Relaxed point defects in K3HgInS3Te (P21/c)

Each is one defect in a periodic cell, named by the atoms that it adds and removes. Nearby atoms may have rearranged, and its site needn't be the most stable one. Unless it was free, the lattice is the bulk crystal's, which may come from another functional.

One Te vacancy (Hg8In8K24S24Te7, charge +2), relaxed in r2SCAN:
71
Lattice="-0.0803 11.7599 -7.5351 0.0803 11.7599 7.5351 12.6443 0 -7.284" pbc="T T T"
K 11.617 13.382 -11.618
S 9.731 15.669 -10.359
S 11.875 7.192 -9.902
S 9.758 11.415 -9.681
Te 5.495 13.343 -8.778
K 11.776 4.337 -7.85
K 9.661 8.729 -7.917
K 7.774 16.114 -7.853
Hg 7.881 12.233 -7.835
In 11.042 12.315 -7.818
K 11.661 16.101 -7.829
In 1.415 11.293 -7.066
K 4.81 7.402 -7.01
Hg 4.615 11.384 -6.883
K 2.899 14.86 -6.923
S 9.607 2.043 -6.591
S 9.684 13.885 -6.583
S 11.886 10.517 -6.21
S 11.857 22.248 -6.174
Te 7.015 10.255 -5.987
S 9.91 6.342 -5.877
S 9.845 18.022 -5.849
Te 5.642 4.299 -5.159
S 2.678 12.172 -5.159
Te 5.595 15.932 -4.929
S 2.866 7.883 -4.543
Hg 7.993 5.469 -4.119
K 9.697 9.038 -4.149
K 7.896 13.28 -4.088
K 11.742 13.37 -4.101
Hg 7.972 17.148 -4.096
K 9.789 20.719 -4.13
In 11.221 5.492 -4
In 11.135 17.141 -3.967
K 7.826 1.631 -3.942
In 1.587 18.227 -3.384
Hg 4.68 6.248 -3.282
In 1.468 6.323 -3.334
K 4.765 10.046 -3.333
K 0.858 10.128 -3.323
K 2.989 2.772 -3.185
K 2.789 14.622 -3.204
Hg 4.776 18.064 -3.217
S 9.772 15.534 -2.769
K 5.027 21.949 -2.839
S 12.061 7.33 -2.445
Te 7.024 7.402 -2.257
Te 7.149 19.173 -2.259
S 9.672 11.382 -1.977
S 2.777 5.45 -1.469
S 2.823 17.297 -1.488
S 0.72 1.33 -1.202
S 0.657 13.198 -1.249
S 2.919 9.791 -0.767
S 2.919 21.464 -0.655
K 9.787 8.531 -0.439
In 11.209 12.299 -0.283
K 8.054 16.34 -0.255
Hg 8.212 11.837 0.167
In 1.434 11.412 0.325
K 4.828 7.051 0.465
K 0.939 7.537 0.509
K 0.95 19.229 0.479
K 2.871 15.015 0.634
Hg 4.418 10.566 1.14
Te 6.975 10.028 1.703
S 2.772 12.218 2.225
S 0.829 4.683 2.531
S 0.732 16.275 2.606
S 3.158 8.028 2.996
K 1.15 10.212 4.273

One Te vacancy (Hg8In8K24S24Te7), relaxed in r2SCAN:
71
Lattice="-0.0803 11.7599 -7.5351 0.0803 11.7599 7.5351 12.6443 0 -7.284" pbc="T T T"
K 11.649 13.339 -11.671
S 9.697 15.578 -10.336
S 11.902 7.226 -9.913
S 9.771 11.372 -9.665
Te 5.525 13.298 -8.822
K 9.652 8.662 -7.924
K 11.766 4.278 -7.785
Hg 7.896 12.225 -7.826
In 11.072 12.253 -7.815
K 7.784 16.088 -7.828
K 11.666 16.098 -7.831
In 1.353 11.35 -7.061
K 4.759 7.392 -7.003
Hg 4.59 11.338 -6.934
K 2.916 14.849 -6.908
S 9.728 13.837 -6.576
S 9.768 2.17 -6.529
S 11.911 10.409 -6.27
S 11.855 22.237 -6.111
Te 7.006 10.226 -6
S 9.903 6.286 -5.851
S 9.848 18.037 -5.86
S 2.72 12.152 -5.153
Te 5.597 4.308 -5.123
Te 5.617 15.944 -4.957
S 0.749 16.362 -4.93
S 2.914 7.947 -4.481
K 9.703 8.959 -4.173
K 9.651 20.732 -4.153
K 7.857 1.508 -4.129
Hg 7.991 5.382 -4.103
K 11.861 13.369 -4.087
In 11.2 5.393 -3.982
K 8.069 13.146 -3.983
Hg 8.006 17.082 -4.043
In 11.182 17.188 -3.996
Hg 4.707 6.296 -3.253
In 1.51 6.364 -3.298
K 0.867 10.159 -3.301
In 1.529 18.153 -3.298
K 4.859 10.153 -3.236
Hg 4.739 18.063 -3.24
K 2.953 2.76 -3.103
K 2.921 14.548 -3.138
K 5.008 21.874 -2.941
S 9.847 15.554 -2.804
S 11.995 7.19 -2.352
S 10.264 11.265 -2.297
Te 7.08 7.357 -2.237
Te 7.121 19.065 -2.172
S 2.813 5.496 -1.425
S 2.818 17.247 -1.425
S 0.688 13.157 -1.218
S 0.698 1.404 -1.086
S 2.986 9.792 -0.717
Hg 6.991 12.766 -0.713
S 2.877 21.492 -0.656
K 9.707 8.763 -0.401
In 11.015 12.299 -0.272
K 8.036 16.154 -0.261
In 1.463 11.356 0.362
K 1.002 7.504 0.537
K 0.909 19.287 0.547
K 4.943 7.257 0.575
K 2.925 14.93 0.649
Hg 4.551 10.769 1.157
Te 7.095 10.243 1.6
S 2.705 12.202 2.299
S 0.797 16.345 2.596
S 3.06 7.975 3.074
K 0.892 10.215 4.383

One Te vacancy (Hg8In8K24S24Te7, charge +1, atomic moments summing to 0.5 μB), relaxed in r2SCAN:
71
Lattice="-0.0803 11.7599 -7.5351 0.0803 11.7599 7.5351 12.6443 0 -7.284" pbc="T T T"
K 11.631 13.345 -11.63
S 9.727 15.621 -10.348
S 11.882 7.213 -9.915
S 9.749 11.39 -9.671
Te 5.5 13.313 -8.807
K 9.652 8.691 -7.917
K 7.775 16.09 -7.856
K 11.764 4.278 -7.821
Hg 7.879 12.242 -7.812
In 11.043 12.284 -7.816
K 11.656 16.099 -7.824
In 1.4 11.298 -7.065
K 4.797 7.395 -6.997
Hg 4.606 11.364 -6.898
K 2.894 14.846 -6.928
S 9.69 13.857 -6.571
S 9.722 2.102 -6.55
S 11.884 10.461 -6.24
S 11.872 22.204 -6.132
Te 7.008 10.238 -5.985
S 9.901 6.306 -5.866
S 9.839 18.029 -5.86
S 2.69 12.16 -5.156
Te 5.614 4.298 -5.129
Te 5.592 15.938 -4.96
S 0.753 16.423 -4.982
S 2.897 7.914 -4.506
K 9.709 8.993 -4.161
Hg 7.995 5.426 -4.121
K 11.755 13.331 -4.066
Hg 7.983 17.095 -4.09
K 9.696 20.726 -4.143
K 7.844 1.578 -4.036
In 11.213 5.446 -3.992
K 7.935 13.225 -4.012
In 11.151 17.164 -3.984
In 1.484 6.346 -3.318
Hg 4.692 6.259 -3.253
K 0.863 10.131 -3.308
K 4.832 10.077 -3.257
In 1.56 18.206 -3.344
K 2.814 14.602 -3.193
Hg 4.758 18.057 -3.231
K 2.95 2.765 -3.142
K 5.068 21.889 -2.895
S 9.8 15.545 -2.792
S 12.027 7.269 -2.4
Te 7.06 7.364 -2.24
Te 7.144 19.096 -2.216
S 9.944 11.339 -2.141
S 2.815 17.274 -1.46
S 2.783 5.473 -1.443
S 0.66 13.168 -1.239
S 0.697 1.332 -1.142
S 2.961 9.789 -0.721
S 2.913 21.467 -0.667
K 9.748 8.653 -0.412
Hg 7.792 12.388 -0.426
In 11.124 12.253 -0.232
K 8.04 16.206 -0.249
In 1.438 11.375 0.342
K 4.874 7.176 0.514
K 0.969 7.516 0.523
K 0.938 19.25 0.515
K 2.878 14.981 0.644
Hg 4.495 10.708 1.161
Te 7.093 10.311 1.551
S 2.714 12.212 2.268
S 0.758 16.311 2.603
S 3.118 8.016 3.042
K 1.038 10.214 4.332

One Te vacancy (Hg8In8K24S24Te7, charge +2), loosely relaxed in HSE06:
71
Lattice="-0.0803 11.7599 -7.5351 0.0803 11.7599 7.5351 12.6443 0 -7.284" pbc="T T T"
K 11.587 13.385 -11.605
S 9.723 15.695 -10.371
S 11.896 7.185 -9.904
S 9.739 11.41 -9.654
Te 5.504 13.328 -8.769
K 9.643 8.709 -7.912
K 7.754 16.115 -7.851
K 11.741 4.341 -7.838
Hg 7.88 12.23 -7.828
In 11.05 12.293 -7.813
K 11.626 16.099 -7.811
In 1.412 11.313 -7.07
K 4.83 7.4 -7.007
Hg 4.613 11.398 -6.885
K 2.923 14.881 -6.926
S 9.6 2.024 -6.6
S 9.674 13.857 -6.6
S 11.911 10.519 -6.207
S 11.869 22.253 -6.183
Te 6.999 10.273 -5.989
S 9.889 6.345 -5.852
S 9.822 18.025 -5.826
S 2.698 12.182 -5.18
Te 5.65 4.31 -5.145
Te 5.607 15.935 -4.928
S 2.882 7.863 -4.528
K 9.675 9.046 -4.157
Hg 7.993 5.48 -4.118
K 7.882 13.278 -4.096
K 11.703 13.376 -4.102
Hg 7.972 17.159 -4.091
K 9.776 20.724 -4.115
In 11.225 5.515 -3.995
In 11.141 17.16 -3.969
K 7.804 1.633 -3.934
In 1.581 18.206 -3.387
Hg 4.678 6.241 -3.29
In 1.469 6.306 -3.341
K 4.788 10.032 -3.333
K 0.883 10.124 -3.34
K 3.015 2.76 -3.175
K 2.808 14.607 -3.205
Hg 4.77 18.05 -3.217
S 9.765 15.559 -2.785
K 5.053 21.943 -2.833
S 12.077 7.325 -2.439
Te 7.007 7.393 -2.272
Te 7.133 19.166 -2.263
S 9.652 11.37 -1.96
S 2.798 5.444 -1.495
S 2.837 17.284 -1.506
S 0.647 13.195 -1.25
S 0.695 1.325 -1.201
S 2.922 9.813 -0.763
S 2.929 21.493 -0.646
K 9.775 8.498 -0.445
In 11.202 12.28 -0.284
K 8.037 16.349 -0.261
Hg 8.196 11.851 0.154
In 1.436 11.433 0.325
K 4.844 7.028 0.469
K 0.97 7.53 0.503
K 0.993 19.233 0.48
K 2.885 15.037 0.647
Hg 4.426 10.617 1.112
Te 6.975 10.032 1.697
S 2.78 12.233 2.213
S 0.813 4.679 2.54
S 0.719 16.281 2.604
S 3.165 7.997 3.005
K 1.185 10.203 4.261

One Te vacancy (Hg8In8K24S24Te7, charge +1, atomic moments summing to 0.5 μB), relaxed in HSE06:
71
Lattice="-0.0803 11.7599 -7.5351 0.0803 11.7599 7.5351 12.6443 0 -7.284" pbc="T T T"
K 11.593 13.352 -11.628
S 9.714 15.646 -10.36
S 11.903 7.208 -9.914
S 9.732 11.386 -9.645
Te 5.509 13.298 -8.794
K 9.634 8.675 -7.916
K 7.752 16.093 -7.855
K 11.727 4.273 -7.807
Hg 7.878 12.234 -7.81
In 11.052 12.262 -7.813
K 11.619 16.097 -7.812
In 1.398 11.319 -7.064
K 4.815 7.394 -6.996
Hg 4.605 11.373 -6.903
K 2.914 14.86 -6.93
S 9.704 2.082 -6.567
S 9.682 13.829 -6.588
S 11.909 10.462 -6.24
S 11.89 22.208 -6.134
Te 6.991 10.256 -5.988
S 9.879 6.313 -5.84
S 9.818 18.033 -5.836
S 2.718 12.167 -5.174
Te 5.622 4.31 -5.118
Te 5.601 15.95 -4.952
S 0.739 16.419 -4.971
S 2.911 7.892 -4.491
K 9.686 9.011 -4.161
Hg 7.992 5.437 -4.117
K 11.717 13.33 -4.053
Hg 7.982 17.111 -4.084
K 9.678 20.742 -4.143
K 7.822 1.574 -4.041
In 11.215 5.464 -3.988
K 7.918 13.223 -4.029
In 11.156 17.185 -3.982
In 1.485 6.327 -3.323
Hg 4.691 6.252 -3.259
K 0.895 10.131 -3.326
K 4.852 10.072 -3.256
In 1.559 18.181 -3.344
K 2.836 14.582 -3.193
Hg 4.752 18.046 -3.23
K 2.974 2.747 -3.133
K 5.081 21.891 -2.893
S 9.787 15.57 -2.807
S 12.044 7.261 -2.4
Te 7.04 7.358 -2.25
Te 7.124 19.093 -2.225
S 9.919 11.334 -2.126
S 2.806 5.466 -1.467
S 2.834 17.253 -1.479
S 0.652 13.165 -1.238
S 0.679 1.328 -1.139
S 2.966 9.813 -0.717
S 2.924 21.494 -0.652
K 9.725 8.641 -0.41
Hg 7.801 12.372 -0.416
K 8.024 16.222 -0.255
In 11.125 12.232 -0.229
In 1.441 11.395 0.342
K 4.894 7.155 0.517
K 1.001 7.511 0.516
K 0.979 19.252 0.511
K 2.898 14.995 0.658
Hg 4.502 10.749 1.133
Te 7.091 10.334 1.528
S 2.73 12.222 2.25
S 0.743 16.312 2.603
S 3.125 7.983 3.051
K 1.073 10.211 4.325

One Te vacancy (Hg8In8K24S24Te7), relaxed in HSE06:
71
Lattice="-0.0803 11.7599 -7.5351 0.0803 11.7599 7.5351 12.6443 0 -7.284" pbc="T T T"
K 11.61 13.344 -11.674
S 9.687 15.6 -10.35
S 11.921 7.222 -9.915
S 9.755 11.366 -9.642
Te 5.534 13.281 -8.807
K 9.636 8.648 -7.92
K 11.739 4.262 -7.774
Hg 7.898 12.218 -7.824
In 11.079 12.241 -7.815
K 7.767 16.086 -7.834
K 11.631 16.095 -7.822
In 1.349 11.369 -7.063
K 4.779 7.392 -7.001
Hg 4.586 11.349 -6.933
K 2.926 14.862 -6.911
S 9.717 13.814 -6.59
S 9.764 2.16 -6.53
S 11.926 10.413 -6.277
S 11.863 22.245 -6.116
Te 6.989 10.246 -6.005
S 9.889 6.292 -5.827
S 9.834 18.046 -5.838
S 2.732 12.162 -5.174
Te 5.606 4.321 -5.107
Te 5.624 15.965 -4.955
S 0.734 16.362 -4.927
S 2.927 7.922 -4.471
K 9.685 8.97 -4.174
K 7.837 1.501 -4.139
Hg 7.992 5.393 -4.096
K 11.83 13.366 -4.071
K 9.636 20.748 -4.15
In 11.202 5.408 -3.977
K 8.063 13.138 -3.984
Hg 8.005 17.095 -4.044
In 11.184 17.206 -3.993
In 1.51 6.345 -3.304
Hg 4.707 6.29 -3.254
K 0.896 10.156 -3.323
In 1.532 18.129 -3.3
K 4.877 10.137 -3.236
K 2.934 14.534 -3.151
Hg 4.737 18.052 -3.241
K 2.968 2.74 -3.095
K 5.038 21.869 -2.935
S 9.834 15.58 -2.816
S 12.014 7.182 -2.352
S 10.271 11.251 -2.296
Te 7.067 7.355 -2.245
Te 7.109 19.059 -2.186
S 2.83 5.485 -1.448
S 2.838 17.229 -1.446
S 0.68 13.155 -1.221
S 0.676 1.403 -1.086
S 2.992 9.812 -0.714
Hg 6.976 12.747 -0.687
S 2.884 21.521 -0.646
K 9.693 8.759 -0.406
In 11.014 12.286 -0.266
K 8.033 16.166 -0.252
In 1.464 11.369 0.355
K 1.038 7.503 0.528
K 0.942 19.295 0.541
K 4.968 7.244 0.577
K 2.935 14.954 0.663
Hg 4.546 10.788 1.148
Te 7.081 10.261 1.588
S 2.711 12.211 2.282
S 0.781 16.348 2.596
S 3.069 7.946 3.088
K 0.912 10.217 4.385
